Relaxed surfaces of Sc2B3In (P-3m1)

Miller indices refer to the conventional cell with roughly a = 3.2 Å, c = 18.0 Å. A slab's termination, or an adsorbate's site, needn't be the most stable one. Unless it was free, the lattice is the bulk crystal's, which may come from another functional.

A (0001) slab (6 B, 2 In and 4 Sc atoms), relaxed in RPBE:
12
Lattice="3.2102 0 0 -1.6051 2.7801 0 0 0 30.6041" pbc="T T F"
In 1.605 0.927 7.37
Sc 0 0 10.053
B 1.605 0.927 11.745
B 0 1.853 11.741
Sc 0 0 13.544
B 1.605 0.927 15.301
B 0 1.853 15.303
Sc 0 0 17.06
B 1.605 0.927 18.863
B 0 1.853 18.859
Sc 0 0 20.551
In 0 1.853 23.234

A (0001) slab with O added as an adsorbate (24 B, 8 In, 1 O and 16 Sc atoms), relaxed in RPBE with the first 28 atoms held:
49
Lattice="6.4204 0 0 -3.2102 5.5602 0 0 0 30.6041" pbc="T T F"
In 1.605 0.927 6.12
In 4.815 0.927 6.12
In 0 3.707 6.12
In 3.21 3.707 6.12
Sc 0 0 8.803
Sc 3.21 0 8.803
Sc -1.605 2.78 8.803
Sc 1.605 2.78 8.803
B 1.605 0.927 10.495
B 4.815 0.927 10.495
B 0 1.853 10.491
B 3.21 1.853 10.491
B 0 3.707 10.495
B 3.21 3.707 10.495
B -1.605 4.634 10.491
B 1.605 4.634 10.491
Sc 0 0 12.294
Sc 3.21 0 12.294
Sc -1.605 2.78 12.294
Sc 1.605 2.78 12.294
B 1.605 0.927 14.051
B 4.815 0.927 14.051
B 0 1.853 14.053
B 3.21 1.853 14.053
B 0 3.707 14.051
B 3.21 3.707 14.051
B -1.605 4.634 14.053
B 1.605 4.634 14.053
Sc 0 0 15.805
Sc 3.21 0.002 15.812
Sc 1.607 2.779 15.812
Sc 4.814 2.779 15.812
B 1.604 0.926 17.61
B 4.816 0.926 17.61
B 0 1.853 17.61
B 3.21 1.853 17.599
B 0 3.707 17.611
B 3.21 3.708 17.61
B -1.606 4.634 17.61
B 1.606 4.634 17.61
Sc 0 0 19.288
Sc 3.21 0.004 19.298
Sc 1.609 2.778 19.298
Sc 4.812 2.778 19.298
In 3.21 1.853 21.843
In 0 1.918 22.001
In -1.55 4.601 22.001
In 1.55 4.601 22.001
O 0 0 23.043

A (0001) slab with O added as an adsorbate (24 B, 8 In, 1 O and 16 Sc atoms), relaxed in RPBE with the first 28 atoms held:
49
Lattice="6.4204 0 0 -3.2102 5.5602 0 0 0 30.6041" pbc="T T F"
In 1.605 0.927 6.12
In 4.815 0.927 6.12
In 0 3.707 6.12
In 3.21 3.707 6.12
Sc 0 0 8.803
Sc 3.21 0 8.803
Sc -1.605 2.78 8.803
Sc 1.605 2.78 8.803
B 1.605 0.927 10.495
B 4.815 0.927 10.495
B 0 1.853 10.491
B 3.21 1.853 10.491
B 0 3.707 10.495
B 3.21 3.707 10.495
B -1.605 4.634 10.491
B 1.605 4.634 10.491
Sc 0 0 12.294
Sc 3.21 0 12.294
Sc -1.605 2.78 12.294
Sc 1.605 2.78 12.294
B 1.605 0.927 14.051
B 4.815 0.927 14.051
B 0 1.853 14.053
B 3.21 1.853 14.053
B 0 3.707 14.051
B 3.21 3.707 14.051
B -1.605 4.634 14.053
B 1.605 4.634 14.053
Sc 0.001 0 15.81
Sc 3.209 0 15.81
Sc -1.605 2.78 15.814
Sc 1.605 2.779 15.81
B 1.605 0.927 17.604
B 4.815 0.931 17.613
B -0.005 1.856 17.61
B 3.216 1.856 17.61
B -0.004 3.704 17.613
B 3.214 3.704 17.613
B -1.605 4.627 17.61
B 1.605 4.634 17.599
Sc 0.003 0.002 19.276
Sc 3.207 0.002 19.276
Sc -1.605 2.78 19.344
Sc 1.605 2.777 19.276
In 1.605 4.634 21.87
In -0.016 1.862 22.027
In 3.226 1.862 22.027
In -1.605 4.616 22.027
O 1.605 0.927 23.187
